Relaxed surfaces of BaAu3Cd2 (Pnma)

Miller indices refer to the conventional cell with roughly a = 14.2 Å, b = 5.8 Å, c = 7.2 Å. A slab's termination, or an adsorbate's site, needn't be the most stable one. Unless it was free, the lattice is the bulk crystal's, which may come from another functional.

A (101) slab (24 Au, 8 Ba and 16 Cd atoms), relaxed in r2SCAN:
48
Lattice="5.8691 0 0 0 15.8488 0 0 0 27.7886" pbc="T T F"
Ba 1.467 6.91 8.196
Au 4.402 8.937 8.375
Au 1.467 10.049 8.609
Cd 2.952 15.787 8.738
Cd 5.852 15.787 8.738
Au 1.467 2.297 9.143
Ba 4.402 12.14 9.29
Au 4.402 6.585 9.967
Au 4.402 1.864 10.245
Au 1.467 13.935 10.208
Cd 0 4.271 10.481
Cd 2.935 4.271 10.481
Cd 2.944 8.91 10.924
Cd 5.86 8.91 10.924
Au 1.467 11.326 11.16
Au 4.402 15.155 11.253
Au 1.467 6.649 11.475
Ba 1.467 1.032 12.188
Au 4.402 10.707 12.419
Cd 2.936 13.28 12.669
Cd 5.868 13.28 12.669
Au 4.402 2.959 12.77
Au 1.467 4.361 12.974
Ba 4.402 6.351 13.444
Ba 1.467 10.102 14.344
Au 4.402 12.091 14.814
Au 1.467 13.494 15.018
Cd 0.001 3.173 15.12
Cd 2.933 3.173 15.12
Au 1.467 5.746 15.37
Ba 4.402 15.421 15.6
Au 4.402 9.803 16.313
Au 1.467 1.298 16.535
Au 4.402 5.127 16.629
Cd 0.01 7.543 16.865
Cd 2.925 7.543 16.865
Cd 0 12.182 17.308
Cd 2.934 12.182 17.308
Au 1.467 14.588 17.544
Au 4.402 2.518 17.581
Au 1.467 9.868 17.822
Ba 1.467 4.313 18.498
Au 4.402 14.156 18.646
Cd 0.017 0.666 19.05
Cd 2.917 0.666 19.05
Au 4.402 6.404 19.179
Au 1.467 7.516 19.413
Ba 4.402 9.543 19.592

A (101) slab (24 Au, 8 Ba and 16 Cd atoms), relaxed in r2SCAN with the first 22 atoms held:
48
Lattice="5.8691 0 0 0 15.8488 0 0 0 28.4189" pbc="T T F"
Au 4.402 8.787 11.877
Au 1.467 10.248 12.082
Cd 0.001 15.768 12.254
Cd 2.934 15.768 12.254
Au 1.467 2.527 12.479
Ba 4.402 12.148 12.726
Au 4.402 6.516 13.45
Au 1.467 13.928 13.712
Au 4.402 1.839 13.784
Cd 2.935 4.257 14.091
Cd 5.868 4.257 14.091
Cd 0.001 8.905 14.328
Cd 2.934 8.905 14.328
Au 1.467 11.324 14.634
Au 4.402 15.083 14.707
Au 1.467 6.647 14.969
Ba 1.467 1.014 15.693
Au 4.402 10.635 15.94
Cd 2.935 13.243 16.164
Cd 5.868 13.243 16.164
Au 4.402 2.914 16.337
Au 1.467 4.376 16.542
Cd 2.963 5.539 8.139
Cd 5.841 5.539 8.139
Au 1.467 7.893 8.48
Au 4.402 12.316 9.347
Au 4.402 7.562 9.376
Ba 1.467 13.577 9.545
Au 1.467 3.728 9.643
Cd 0.021 9.979 9.659
Cd 2.913 9.979 9.659
Au 4.402 14.993 10.023
Au 1.467 0.976 10.059
Ba 4.402 2.752 10.504
Ba 1.467 6.702 11.477
Ba 4.402 6.461 16.942
Ba 1.467 10.411 17.915
Au 4.402 12.186 18.36
Au 1.467 14.018 18.396
Cd 2.956 3.183 18.76
Cd 5.848 3.183 18.76
Au 4.402 9.434 18.776
Ba 4.402 15.434 18.874
Au 1.467 5.6 19.043
Au 1.467 0.846 19.071
Au 4.402 5.27 19.939
Cd 0.028 7.624 20.28
Cd 2.906 7.624 20.28

A (100) slab (12 Au, 4 Ba and 8 Cd atoms), relaxed in r2SCAN:
24
Lattice="5.8691 0 0 0 7.2216 0 0 0 30.4833" pbc="T T F"
Au 4.402 3.977 8.087
Ba 4.402 1.124 9.765
Cd 0.042 4.626 10.272
Cd 2.892 4.626 10.272
Au 1.467 6.889 11.063
Au 1.467 2.412 11.152
Au 4.402 6.02 12.214
Au 4.402 3.289 12.535
Cd 0.003 1.032 13.242
Cd 2.932 1.032 13.242
Ba 1.467 4.683 13.883
Au 4.402 6.339 14.922
Au 1.467 0.883 15.561
Ba 4.402 2.538 16.6
Cd 2.937 6.189 17.241
Cd 5.866 6.189 17.241
Au 1.467 3.932 17.949
Au 1.467 1.202 18.269
Au 4.402 4.809 19.331
Au 4.402 0.333 19.421
Cd 2.977 2.595 20.211
Cd 5.827 2.595 20.211
Ba 1.467 6.098 20.718
Au 1.467 3.245 22.396

A (201) slab (36 Au, 12 Ba and 24 Cd atoms), relaxed in r2SCAN with the first 32 atoms held:
72
Lattice="5.8691 0 0 0 20.1901 0 0 0 30.6022" pbc="T T F"
Ba 4.402 15.137 12.122
Au 4.402 11.68 12.388
Au 1.467 17.138 12.491
Ba 1.467 9.613 12.61
Ba 4.402 5.885 12.946
Au 4.402 18.55 13.065
Au 1.467 3.818 13.169
Ba 1.467 0.361 13.434
Au 4.402 2.367 13.44
Au 1.467 14.963 14.194
Au 4.402 10.028 14.602
Cd 0.001 12.573 14.674
Cd 2.934 12.573 14.674
Au 1.467 5.938 14.951
Cd 2.935 17.27 15.033
Cd 5.868 17.27 15.033
Cd 0.001 3.395 15.569
Cd 2.934 3.395 15.569
Au 4.402 14.726 15.651
Cd 2.935 8.091 15.928
Cd 5.868 8.091 15.928
Au 1.467 10.636 16
Au 4.402 5.701 16.408
Ba 4.402 0.113 17.168
Au 1.467 18.297 17.163
Au 4.402 16.846 17.434
Au 1.467 2.114 17.537
Ba 1.467 14.779 17.656
Ba 4.402 11.051 17.992
Au 4.402 3.526 18.111
Au 1.467 8.984 18.215
Ba 1.467 5.527 18.48
Ba 4.402 0.302 8.053
Au 1.467 18.794 8.072
Au 4.402 17.021 8.701
Ba 1.467 15.54 8.813
Au 4.402 14.243 8.867
Au 1.467 9.777 9.383
Cd 2.936 7.435 9.614
Cd 5.867 7.435 9.614
Au 4.402 5.097 9.809
Au 1.467 0.745 9.949
Cd 0 12.086 9.899
Cd 2.934 12.086 9.899
Au 4.402 9.62 10.534
Cd 0.009 18.482 10.585
Cd 2.925 18.482 10.585
Cd 0.007 2.972 10.801
Cd 2.927 2.972 10.801
Au 1.467 5.509 10.978
Au 4.402 0.584 11.353
Au 1.467 13.143 12.078
Au 4.402 7.521 18.524
Au 1.467 20.08 19.25
Au 4.402 15.155 19.624
Cd 2.942 17.692 19.802
Cd 5.862 17.692 19.802
Cd 2.944 2.182 20.017
Cd 5.86 2.182 20.017
Au 1.467 11.044 20.068
Cd 0 8.578 20.704
Cd 2.935 8.578 20.704
Au 4.402 19.919 20.654
Au 1.467 15.568 20.793
Cd 0.002 13.229 20.988
Cd 2.933 13.229 20.988
Au 4.402 10.887 21.219
Au 1.467 6.421 21.736
Ba 4.402 5.124 21.79
Au 1.467 3.644 21.901
Ba 1.467 0.172 22.549
Au 4.402 1.87 22.531

A (001) slab (24 Au, 8 Ba and 16 Cd atoms), relaxed in r2SCAN:
48
Lattice="5.8691 0 0 0 14.1079 0 0 0 29.7974" pbc="T T F"
Au 4.402 10.32 8.159
Au 1.467 11.102 8.695
Cd 2.949 1.996 8.878
Cd 5.855 1.996 8.878
Ba 4.402 5.611 9.117
Au 1.467 13.786 9.413
Au 1.467 4.078 10.043
Cd 0.025 9.112 10.147
Cd 2.909 9.112 10.147
Ba 4.402 12.725 10.255
Au 1.467 6.782 10.578
Au 4.402 2.849 11.106
Au 1.467 11.398 11.488
Au 4.402 7.365 11.984
Cd 0.012 5.062 12.436
Cd 2.923 5.062 12.436
Au 4.402 10.079 12.388
Ba 1.467 1.438 12.526
Ba 1.467 8.531 13.648
Cd 2.935 12.105 13.753
Cd 5.868 12.105 13.753
Au 4.402 3.078 13.863
Au 4.402 0.31 14.143
Au 1.467 4.228 14.654
Au 4.402 9.88 15.143
Au 1.467 13.798 15.655
Au 1.467 11.03 15.934
Cd 0.001 2.003 16.045
Cd 2.934 2.003 16.045
Ba 4.402 5.577 16.15
Ba 4.402 12.67 17.272
Au 1.467 4.029 17.409
Cd 2.947 9.046 17.361
Cd 5.857 9.046 17.361
Au 1.467 6.743 17.813
Au 4.402 2.709 18.31
Au 1.467 11.258 18.691
Au 4.402 7.326 19.22
Ba 1.467 1.383 19.542
Cd 2.96 4.996 19.65
Cd 5.844 4.996 19.65
Au 4.402 10.029 19.755
Au 4.402 0.322 20.385
Ba 1.467 8.497 20.681
Cd 0.015 12.112 20.92
Cd 2.92 12.112 20.92
Au 4.402 3.005 21.102
Au 1.467 3.788 21.639

A (210) slab (36 Au, 12 Ba and 24 Cd atoms), relaxed in r2SCAN:
72
Lattice="7.2216 0 0 0 18.3526 0 0 0 27.9834" pbc="T T F"
Cd 2.623 0.069 8.001
Cd 0.988 9.245 8.001
Au 2.531 6.869 8.137
Au 1.08 16.045 8.137
Au 6.938 6.704 8.201
Au 3.894 15.881 8.201
Au 4.106 2.393 8.323
Cd 4.666 5.147 8.298
Au 6.726 11.569 8.323
Cd 6.166 14.323 8.298
Ba 1.277 3.831 9.311
Ba 2.334 13.008 9.311
Ba 4.79 8.809 9.737
Ba 6.042 17.985 9.737
Cd 1.222 7.513 10.583
Cd 2.389 16.689 10.583
Au 2.814 1.015 10.729
Au 0.796 10.191 10.729
Cd 4.824 3.319 10.813
Cd 6.008 12.495 10.813
Au 6.135 5.76 10.876
Au 4.698 14.937 10.876
Au 3.408 5.944 11.253
Au 0.202 15.121 11.253
Au 7.035 2.828 12.41
Au 3.797 12.004 12.41
Au 2.559 3.101 12.524
Au 1.052 12.277 12.524
Cd 1.075 5.522 12.723
Au 6.405 7.821 12.658
Cd 2.536 14.698 12.723
Au 4.427 16.997 12.658
Cd 4.75 1.375 13.021
Cd 6.083 10.551 13.021
Ba 2.394 9.108 13.746
Ba 1.217 18.285 13.746
Ba 4.828 5.074 14.237
Ba 6.004 14.25 14.237
Cd 1.139 3.631 14.963
Cd 2.472 12.807 14.963
Au 0.817 6.361 15.325
Cd 6.147 8.66 15.26
Au 2.794 15.538 15.325
Cd 4.686 17.837 15.26
Au 6.17 1.905 15.46
Au 4.662 11.081 15.46
Au 3.424 2.178 15.574
Au 0.187 11.354 15.574
Au 3.813 8.238 16.731
Au 7.019 17.414 16.731
Au 1.087 8.422 17.107
Au 2.524 17.598 17.107
Cd 1.214 1.687 17.171
Cd 2.397 10.864 17.171
Au 6.425 3.991 17.254
Au 4.407 13.168 17.254
Cd 6 6.669 17.401
Cd 4.833 15.846 17.401
Ba 2.431 5.373 18.247
Ba 1.18 14.55 18.247
Ba 4.887 1.175 18.673
Ba 5.945 10.351 18.673
Au 0.495 2.613 19.66
Cd 2.556 9.036 19.686
Au 3.115 11.789 19.66
Cd 1.055 18.212 19.686
Au 4.691 7.314 19.847
Au 0.283 7.478 19.782
Au 6.141 16.49 19.847
Au 3.328 16.654 19.782
Cd 6.234 4.937 19.983
Cd 4.599 14.114 19.983

A (011) slab (36 Au, 12 Ba and 24 Cd atoms), relaxed in r2SCAN:
72
Lattice="9.3058 0 0 0 14.1079 0 0 0 28.7201" pbc="T T F"
Ba 8.758 1.432 8.262
Ba 4.105 5.621 8.262
Cd 2.256 9.004 8.46
Cd 6.908 12.158 8.46
Au 4.93 8.687 8.684
Au 0.277 12.475 8.684
Cd 3.299 2.04 9.096
Cd 7.952 5.014 9.096
Au 5.913 3.064 9.191
Au 1.26 3.99 9.191
Au 5.631 0.351 9.456
Au 0.978 6.703 9.456
Au 6.894 7.316 10.306
Cd 9.175 9.09 10.281
Cd 4.522 12.072 10.281
Au 2.242 13.845 10.306
Au 6.551 10.142 10.355
Au 1.898 11.02 10.355
Au 7.77 2.747 11.231
Au 3.117 4.307 11.231
Cd 1.185 2.064 11.397
Cd 5.838 4.99 11.397
Ba 3.651 8.367 11.712
Ba 8.304 12.795 11.712
Ba 4.745 1.441 12.556
Ba 0.092 5.613 12.556
Cd 7.473 8.977 12.743
Cd 2.82 12.185 12.743
Au 0.732 9.96 12.915
Au 5.385 11.202 12.915
Au 1.62 0.327 13.736
Au 6.273 6.727 13.736
Cd 8.593 2.013 13.764
Cd 3.94 5.041 13.764
Au 1.93 3.067 13.973
Au 6.582 3.987 13.973
Au 2.827 10.121 14.747
Au 7.48 11.041 14.747
Au 3.136 7.381 14.984
Cd 5.469 9.067 14.957
Cd 0.816 12.095 14.957
Au 7.789 13.781 14.984
Au 4.024 2.906 15.805
Au 8.677 4.148 15.805
Cd 6.589 1.923 15.977
Cd 1.936 5.131 15.977
Ba 0.011 8.495 16.164
Ba 4.664 12.667 16.164
Ba 1.105 1.313 17.009
Ba 5.758 5.741 17.009
Cd 3.571 9.118 17.323
Cd 8.224 12.044 17.323
Au 6.292 9.801 17.489
Au 1.639 11.361 17.489
Au 7.168 0.262 18.415
Cd 4.887 2.036 18.439
Au 7.512 3.088 18.365
Au 2.859 3.966 18.365
Cd 0.235 5.018 18.439
Au 2.515 6.791 18.415
Au 8.431 7.405 19.265
Au 3.778 13.756 19.265
Au 8.149 10.118 19.529
Au 3.497 11.044 19.529
Cd 1.458 9.094 19.624
Cd 6.111 12.068 19.624
Au 9.133 1.633 20.037
Au 4.48 5.421 20.037
Cd 2.501 1.95 20.26
Cd 7.154 5.104 20.26
Ba 5.305 8.486 20.458
Ba 0.652 12.675 20.458

A (111) slab (36 Au, 12 Ba and 24 Cd atoms), relaxed in r2SCAN with the first 27 atoms held:
72
Lattice="9.3058 0 0 3.7016 14.8249 0 0 0 28.5354" pbc="T T F"
Au 4.506 7.69 11.967
Au 7.654 0.192 12.234
Cd 4.701 14.17 12.237
Au 9.159 9.036 12.401
Cd 6.508 9.883 12.399
Au 3.001 1.537 12.669
Au 6.933 4.675 13.066
Ba 8.388 13.266 13.109
Cd 5.652 2.223 13.166
Cd 9.311 6.306 13.635
Au 6.649 7.351 13.688
Au 5.226 11.814 13.913
Au 11.302 8.305 13.996
Ba 9.34 2.446 14.402
Cd 12.155 13.469 14.405
Ba 3.771 5.382 14.568
Cd 4.658 9.184 14.564
Au 5.51 14.349 14.974
Au 11.586 10.84 15.057
Au 6.462 0.477 15.282
Cd 3.8 1.523 15.335
Cd 7.459 5.606 15.804
Au 6.178 3.154 15.904
Ba 8.424 9.387 15.861
Au 10.11 6.291 16.301
Cd 10.305 12.77 16.571
Au 7.654 13.617 16.569
Cd 4.72 0.938 7.907
Au 2.018 1.723 8.148
Au 6.71 2.825 8.433
Cd 10.604 11.3 8.352
Cd 9.386 3.672 8.627
Au 3.955 11.624 8.763
Ba 12.089 14.734 8.844
Au 10.688 6.035 8.932
Cd 3.614 7.738 9.109
Au 10.27 8.773 9.5
Au 8.984 13.235 9.457
Au 5.568 9.504 9.746
Cd 8.217 10.603 10.036
Ba 3.672 3.793 10.083
Cd 6.581 14.716 10.055
Ba 7.516 6.757 10.262
Au 5.463 0.861 10.712
Au 5.927 12.146 10.728
Au 0.868 1.853 10.961
Cd 7.557 2.918 11.04
Cd 1.9 6.975 11.533
Au 9.925 4.506 11.636
Ba 2.766 10.802 11.641
Au 5.486 7.747 16.8
Cd 2.767 8.461 16.785
Au 8.526 0.181 17.085
Au 2.972 3.444 17.176
Cd 1.816 0.934 17.404
Ba 4.725 11.822 17.412
Cd 5.315 5.011 17.74
Au 2.682 5.991 18.315
Au 10.77 10.45 18.265
Au 7.499 6.815 18.535
Ba 5.521 1.065 18.691
Au 7.03 9.619 18.711
Ba 9.281 3.993 18.833
Cd 8.439 11.972 18.939
Cd 9.993 7.86 18.964
Au 11.126 13.062 19.24
Au 6.552 13.937 19.357
Cd 3.839 14.807 19.829
Au 2.271 1.774 20.072
Ba 4.652 7.818 20.066
Cd 3.549 4.147 20.234
Au 6.274 4.861 20.303
